Relaxed structures from a DFT study of H2O adsorbed on bare Ru(10-10)

They can include metastable forms and reference structures, such as a clean host or a free molecule. Learned potentials proposed many of the starting structures, and made any amorphous part.

A slab (H2ORu64), relaxed in r2SCAN+rVV10 with the first 32 atoms held:
67
Lattice="10.788 0 0 -5.394 8.5036 0 0 0 25" pbc="T T F"
Ru 0 1.063 5
Ru 2.697 1.063 5
Ru 5.394 1.063 5
Ru 8.091 1.063 5
Ru -2.697 5.315 5
Ru 0 5.315 5
Ru 2.697 5.315 5
Ru 5.394 5.315 5
Ru -1.349 3.189 5.779
Ru 1.349 3.189 5.779
Ru 4.045 3.189 5.779
Ru 6.743 3.189 5.779
Ru -4.045 7.441 5.779
Ru -1.349 7.441 5.779
Ru 1.349 7.441 5.779
Ru 4.045 7.441 5.779
Ru 1.349 1.063 7.336
Ru 4.045 1.063 7.336
Ru 6.743 1.063 7.336
Ru 9.44 1.063 7.336
Ru -1.349 5.315 7.336
Ru 1.349 5.315 7.336
Ru 4.045 5.315 7.336
Ru 6.743 5.315 7.336
Ru 0 3.189 8.114
Ru 2.697 3.189 8.114
Ru 5.394 3.189 8.114
Ru 8.091 3.189 8.114
Ru -2.697 7.441 8.114
Ru 0 7.441 8.114
Ru 2.697 7.441 8.114
Ru 5.394 7.441 8.114
Ru -0.001 1.063 9.704
Ru 2.699 1.063 9.704
Ru 5.391 1.061 9.706
Ru 8.094 1.061 9.706
Ru -2.695 5.315 9.704
Ru -0.003 5.317 9.706
Ru 2.7 5.317 9.706
Ru 5.392 5.315 9.704
Ru -1.349 3.189 10.467
Ru 1.349 3.193 10.466
Ru 4.045 3.189 10.467
Ru 6.743 3.185 10.466
Ru -4.045 7.441 10.472
Ru -1.352 7.441 10.492
Ru 1.348 7.441 10.48
Ru 4.05 7.441 10.493
Ru 1.348 1.084 12.003
Ru 4.046 1.07 12.02
Ru 6.742 1.068 12.021
Ru 9.438 1.07 12.02
Ru -1.348 5.308 12.02
Ru 1.348 5.31 12.021
Ru 4.044 5.308 12.02
Ru 6.742 5.293 12.001
Ru 0.002 3.189 12.691
Ru 2.695 3.188 12.691
Ru 5.396 3.189 12.691
Ru 8.089 3.189 12.691
Ru -2.708 7.44 12.683
Ru 0.017 7.441 12.692
Ru 2.68 7.441 12.692
Ru 5.404 7.44 12.683
O -3.996 7.419 14.712
H -3.964 6.618 15.251
H -3.962 8.194 15.288

A slab (H2ORu64), relaxed in r2SCAN+rVV10 with the first 32 atoms held:
67
Lattice="10.788 0 0 -5.394 8.5036 0 0 0 25" pbc="T T F"
Ru 0 1.063 5
Ru 2.697 1.063 5
Ru 5.394 1.063 5
Ru 8.091 1.063 5
Ru -2.697 5.315 5
Ru 0 5.315 5
Ru 2.697 5.315 5
Ru 5.394 5.315 5
Ru -1.349 3.189 5.779
Ru 1.349 3.189 5.779
Ru 4.045 3.189 5.779
Ru 6.743 3.189 5.779
Ru -4.045 7.441 5.779
Ru -1.349 7.441 5.779
Ru 1.349 7.441 5.779
Ru 4.045 7.441 5.779
Ru 1.349 1.063 7.336
Ru 4.045 1.063 7.336
Ru 6.743 1.063 7.336
Ru 9.44 1.063 7.336
Ru -1.349 5.315 7.336
Ru 1.349 5.315 7.336
Ru 4.045 5.315 7.336
Ru 6.743 5.315 7.336
Ru 0 3.189 8.114
Ru 2.697 3.189 8.114
Ru 5.394 3.189 8.114
Ru 8.091 3.189 8.114
Ru -2.697 7.441 8.114
Ru 0 7.441 8.114
Ru 2.697 7.441 8.114
Ru 5.394 7.441 8.114
Ru 0 1.059 9.704
Ru 2.696 1.064 9.705
Ru 5.394 1.062 9.704
Ru 8.092 1.063 9.704
Ru -2.699 5.313 9.705
Ru 0 5.317 9.702
Ru 2.698 5.314 9.705
Ru 5.394 5.318 9.704
Ru -1.347 3.19 10.469
Ru 1.347 3.191 10.468
Ru 4.049 3.19 10.47
Ru 6.739 3.19 10.469
Ru -4.045 7.442 10.479
Ru -1.357 7.442 10.478
Ru 1.354 7.442 10.474
Ru 4.048 7.442 10.481
Ru 1.352 1.072 12.012
Ru 4.048 1.068 12.018
Ru 6.739 1.069 12.018
Ru 9.436 1.07 12.013
Ru -1.345 5.31 12.018
Ru 1.344 5.31 12.018
Ru 4.041 5.314 12.019
Ru 6.742 5.314 12.015
Ru -0.001 3.184 12.69
Ru 2.696 3.187 12.69
Ru 5.394 3.193 12.69
Ru 8.093 3.19 12.69
Ru -2.678 7.438 12.685
Ru 0.005 7.441 12.684
Ru 2.676 7.44 12.68
Ru 5.397 7.437 12.716
O 5.41 7.794 14.931
H 10.603 0.238 14.972
H 4.65 7.34 15.319

A slab (H2ORu64), relaxed in rev-vdW-DF2 with the first 32 atoms held:
67
Lattice="10.8452 0 0 -5.4226 8.5487 0 0 0 25.1325" pbc="T T F"
Ru 0 1.069 5.027
Ru 2.711 1.069 5.027
Ru 5.423 1.069 5.027
Ru 8.134 1.069 5.027
Ru -2.711 5.343 5.027
Ru 0 5.343 5.027
Ru 2.711 5.343 5.027
Ru 5.423 5.343 5.027
Ru -1.356 3.206 5.81
Ru 1.356 3.206 5.81
Ru 4.066 3.206 5.81
Ru 6.779 3.206 5.81
Ru -4.066 7.48 5.81
Ru -1.356 7.48 5.81
Ru 1.356 7.48 5.81
Ru 4.066 7.48 5.81
Ru 1.356 1.069 7.375
Ru 4.066 1.069 7.375
Ru 6.779 1.069 7.375
Ru 9.49 1.069 7.375
Ru -1.356 5.343 7.375
Ru 1.356 5.343 7.375
Ru 4.066 5.343 7.375
Ru 6.779 5.343 7.375
Ru 0 3.206 8.157
Ru 2.711 3.206 8.157
Ru 5.423 3.206 8.157
Ru 8.134 3.206 8.157
Ru -2.711 7.48 8.157
Ru 0 7.48 8.157
Ru 2.711 7.48 8.157
Ru 5.423 7.48 8.157
Ru 5.423 1.066 9.748
Ru 2.711 5.343 9.749
Ru 5.423 5.347 9.75
Ru 0 1.066 9.75
Ru 2.71 1.07 9.751
Ru 8.136 1.071 9.751
Ru -2.712 5.345 9.75
Ru 0 5.344 9.751
Ru -1.353 3.204 10.521
Ru 1.352 3.204 10.52
Ru 4.067 3.203 10.518
Ru 6.778 3.204 10.518
Ru -4.069 7.479 10.531
Ru -1.36 7.479 10.522
Ru 1.364 7.479 10.527
Ru 4.067 7.478 10.529
Ru 1.359 1.066 12.077
Ru 4.072 1.073 12.077
Ru 6.774 1.073 12.076
Ru 9.49 1.063 12.074
Ru -1.354 5.339 12.078
Ru 1.352 5.338 12.077
Ru 4.06 5.335 12.067
Ru 6.784 5.338 12.069
Ru -2.689 7.487 12.749
Ru -0.003 7.478 12.749
Ru -0.001 3.2 12.755
Ru 2.714 3.208 12.755
Ru 5.421 3.212 12.754
Ru 8.132 3.206 12.754
Ru 2.69 7.485 12.752
Ru 5.424 7.483 12.794
H 5.13 5.949 14.875
O 5.361 6.9 14.979
H 6.286 6.905 15.295

A slab (H2ORu64), relaxed in vdW-DF2 with the first 32 atoms held:
67
Lattice="11.1785 0 0 -5.5893 8.8114 0 0 0 25.905" pbc="T T F"
Ru 0 1.101 5.181
Ru 2.795 1.101 5.181
Ru 5.589 1.101 5.181
Ru 8.384 1.101 5.181
Ru -2.795 5.507 5.181
Ru 0 5.507 5.181
Ru 2.795 5.507 5.181
Ru 5.589 5.507 5.181
Ru -1.398 3.304 5.988
Ru 1.398 3.304 5.988
Ru 4.191 3.304 5.988
Ru 6.987 3.304 5.988
Ru -4.191 7.71 5.988
Ru -1.398 7.71 5.988
Ru 1.398 7.71 5.988
Ru 4.191 7.71 5.988
Ru 1.398 1.101 7.602
Ru 4.191 1.101 7.602
Ru 6.987 1.101 7.602
Ru 9.782 1.101 7.602
Ru -1.398 5.507 7.602
Ru 1.398 5.507 7.602
Ru 4.191 5.507 7.602
Ru 6.987 5.507 7.602
Ru 0 3.304 8.408
Ru 2.795 3.304 8.408
Ru 5.589 3.304 8.408
Ru 8.384 3.304 8.408
Ru -2.795 7.71 8.408
Ru 0 7.71 8.408
Ru 2.795 7.71 8.408
Ru 5.589 7.71 8.408
Ru 5.59 1.099 10.05
Ru 0 5.511 10.05
Ru 0 1.099 10.053
Ru 2.793 1.102 10.052
Ru 8.386 1.103 10.053
Ru -2.796 5.508 10.051
Ru 2.797 5.507 10.052
Ru 5.59 5.51 10.053
Ru -1.396 3.306 10.839
Ru 1.396 3.305 10.84
Ru 4.194 3.303 10.839
Ru 6.985 3.304 10.84
Ru -1.406 7.71 10.845
Ru 1.408 7.71 10.849
Ru -4.198 7.71 10.859
Ru 4.195 7.71 10.858
Ru 1.403 1.109 12.456
Ru 4.196 1.108 12.458
Ru 6.983 1.107 12.458
Ru 9.777 1.111 12.454
Ru -1.393 5.502 12.458
Ru 1.394 5.502 12.458
Ru 4.188 5.499 12.455
Ru 6.992 5.5 12.457
Ru 0.001 3.301 13.147
Ru 2.794 3.306 13.147
Ru 5.59 3.308 13.147
Ru 8.384 3.304 13.147
Ru -2.771 7.711 13.134
Ru -0.004 7.71 13.138
Ru 2.771 7.71 13.138
Ru 5.588 7.71 13.164
O 5.589 7.747 15.544
H 6.148 7.01 15.849
H -5.132 8.561 15.82

A slab (H2ORu64), relaxed in RPBE with the first 32 atoms held:
67
Lattice="10.939 0 0 -5.4695 8.6226 0 0 0 25.35" pbc="T T F"
Ru 0 1.078 5.07
Ru 2.735 1.078 5.07
Ru 5.47 1.078 5.07
Ru 8.204 1.078 5.07
Ru -2.735 5.389 5.07
Ru 0 5.389 5.07
Ru 2.735 5.389 5.07
Ru 5.47 5.389 5.07
Ru -1.368 3.234 5.86
Ru 1.368 3.234 5.86
Ru 4.102 3.234 5.86
Ru 6.837 3.234 5.86
Ru -4.102 7.545 5.86
Ru -1.368 7.545 5.86
Ru 1.368 7.545 5.86
Ru 4.102 7.545 5.86
Ru 1.368 1.078 7.439
Ru 4.102 1.078 7.439
Ru 6.837 1.078 7.439
Ru 9.572 1.078 7.439
Ru -1.368 5.389 7.439
Ru 1.368 5.389 7.439
Ru 4.102 5.389 7.439
Ru 6.837 5.389 7.439
Ru 0 3.234 8.228
Ru 2.735 3.234 8.228
Ru 5.47 3.234 8.228
Ru 8.204 3.234 8.228
Ru -2.735 7.545 8.228
Ru 0 7.545 8.228
Ru 2.735 7.545 8.228
Ru 5.47 7.545 8.228
Ru 0 1.075 9.837
Ru 2.733 1.078 9.836
Ru 5.47 1.076 9.835
Ru 8.206 1.079 9.838
Ru -2.736 5.389 9.837
Ru 0 5.392 9.835
Ru 2.737 5.388 9.838
Ru 5.47 5.392 9.837
Ru -1.365 3.235 10.611
Ru 1.366 3.234 10.612
Ru 4.104 3.233 10.611
Ru 6.835 3.234 10.613
Ru -4.106 7.545 10.627
Ru -1.373 7.545 10.617
Ru 1.376 7.545 10.62
Ru 4.104 7.545 10.627
Ru 1.372 1.082 12.181
Ru 4.106 1.083 12.182
Ru 6.834 1.083 12.182
Ru 9.57 1.083 12.179
Ru -1.364 5.385 12.182
Ru 1.364 5.385 12.182
Ru 4.1 5.384 12.179
Ru 6.841 5.385 12.182
Ru 0.001 3.231 12.86
Ru 2.735 3.235 12.86
Ru 5.47 3.236 12.86
Ru 8.204 3.233 12.86
Ru -2.713 7.545 12.85
Ru -0.004 7.545 12.854
Ru 2.714 7.545 12.855
Ru 5.468 7.545 12.887
O 5.503 7.556 15.253
H 6.07 6.795 15.474
H -4.902 8.344 15.463
